Relaxed structures: Fm-3m NaBr(100) on Pm-3m CsCl(100)

2 cells of NaBr(100) on 2 of CsCl(100), with [010] along [011]; the film is strained by −1.7% and −1.7% in the plane and +0.9% along its normal. The learned potential PET-MAD placed the film on the substrate, for up to three pairs of terminations. DFT then relaxed up to 6 Å on each side of the interface, with the rest of the substrate held and the rest of the film rigid, and the same atoms of each slab alone.

The interface (14 Br, 10 Cl, 10 Cs and 14 Na atoms), relaxed in r2SCAN+rVV10:
48
Lattice="4.0925 4.0925 0 -4.0925 4.0925 0 0 0 53.76" pbc="T T F"
Cl 2.041 2.044 6.822
Cs 0.008 4.099 8.508
Cs -0.001 8.181 8.515
Cl 2.045 6.139 10.499
Cl 2.039 2.044 10.652
Cs 0 0 12.607
Cs 0 4.093 12.607
Cl -2.046 2.046 14.654
Cl 2.046 2.046 14.654
Cs 0 0 16.7
Cs 0 4.093 16.7
Cl -2.046 2.046 18.746
Cl 2.046 2.046 18.746
Cs 0 0 20.792
Cs 0 4.093 20.792
Cl -2.045 2.056 22.711
Cl 2.047 2.055 22.967
Cs -0.01 0.025 24.871
Cs 0.02 4.122 24.881
Cl -2.038 2.091 26.404
Br 0.012 0.047 28.997
Br 0.012 4.138 28.997
Na -2.035 2.093 29.058
Na 2.059 2.092 29.243
Na 0.012 0.055 31.997
Br -2.034 2.101 32.034
Na 0.011 4.148 31.998
Br 2.058 2.102 32.084
Br 0.012 0.057 35.007
Na -2.035 2.103 35.007
Na 2.058 2.103 35.007
Br 0.012 4.15 35.007
Na 0.012 0.057 37.978
Br -2.035 2.103 37.978
Br 2.058 2.103 37.978
Na 0.012 4.15 37.978
Br 0.012 0.057 40.949
Na -2.035 2.103 40.949
Na 2.058 2.103 40.949
Br 0.012 4.15 40.949
Na 0.019 0.059 43.939
Br -2.033 2.101 43.899
Br 2.059 2.101 43.899
Na 0.019 4.151 43.939
Na -2.032 2.1 46.816
Na 2.061 2.1 46.816
Br 0.014 0.052 46.956
Br 0.014 4.144 46.956

The strained slab of Fm-3m NaBr(100) alone (14 Br and 14 Na atoms), relaxed in r2SCAN+rVV10:
28
Lattice="4.0925 4.0925 0 -4.0925 4.0925 0 0 0 32" pbc="T T F"
Br 0.023 0.055 7.031
Br 0.016 4.143 7.027
Na -2.03 2.093 7.177
Na 2.068 2.105 7.165
Na 0.017 0.064 10.031
Na 0.011 4.149 10.024
Br -2.035 2.105 10.085
Br 2.065 2.11 10.068
Br 0.012 0.065 13.025
Na -2.034 2.111 13.025
Na 2.058 2.111 13.025
Br 0.012 4.157 13.025
Na 0.012 0.065 15.995
Br -2.034 2.111 15.995
Br 2.058 2.111 15.995
Na 0.012 4.157 15.995
Br 0.012 0.065 18.966
Na -2.034 2.111 18.966
Na 2.058 2.111 18.966
Br 0.012 4.157 18.966
Br -2.033 2.108 21.917
Br 2.06 2.108 21.917
Na 0.019 0.066 21.956
Na 0.019 4.158 21.956
Na -2.031 2.107 24.833
Na 2.061 2.107 24.833
Br 0.014 0.059 24.974
Br 0.014 4.152 24.974

The interface (14 Br, 10 Cl, 10 Cs and 14 Na atoms), relaxed in r2SCAN+rVV10:
48
Lattice="4.0925 4.0925 0 -4.0925 4.0925 0 0 0 56" pbc="T T F"
Cs 0.005 8.167 7.512
Cl -2.034 2.037 9.187
Cl -2.047 6.129 9.184
Cs 0.004 4.089 11.111
Cs -4.089 4.089 11.396
Cl -2.046 2.046 13.32
Cl 2.046 2.046 13.32
Cs 0 0 15.366
Cs 0 4.093 15.366
Cl -2.046 2.046 17.413
Cl 2.046 2.046 17.413
Cs 0 0 19.459
Cs 0 4.093 19.459
Cl -2.046 2.046 21.505
Cl 2.046 2.046 21.505
Cs 0.002 4.098 23.404
Cs 0.004 0.012 23.743
Cl -2.038 2.065 25.63
Cl -2.034 6.149 25.63
Cs 0.018 4.109 27.207
Br 2.112 4.391 30.54
Br -1.913 4.39 30.558
Na 0.101 6.486 30.628
Na 0.101 2.291 30.698
Na 2.136 4.395 33.543
Br 0.102 2.339 33.59
Na -1.932 4.395 33.552
Br 0.102 6.452 33.567
Na 0.103 2.35 36.539
Br -1.943 4.397 36.539
Br 2.15 4.397 36.539
Na 0.103 6.443 36.539
Br 0.103 2.35 39.51
Na -1.943 4.397 39.51
Na 2.15 4.397 39.51
Br 0.103 6.443 39.51
Na 0.103 2.35 42.481
Br -1.943 4.397 42.481
Br 2.15 4.397 42.481
Na 0.103 6.443 42.481
Br 0.105 2.348 45.431
Br 0.105 6.44 45.431
Na -1.936 4.398 45.471
Na 2.157 4.398 45.471
Na 0.106 2.347 48.348
Na 0.106 6.44 48.348
Br -1.941 4.392 48.488
Br 2.152 4.392 48.488
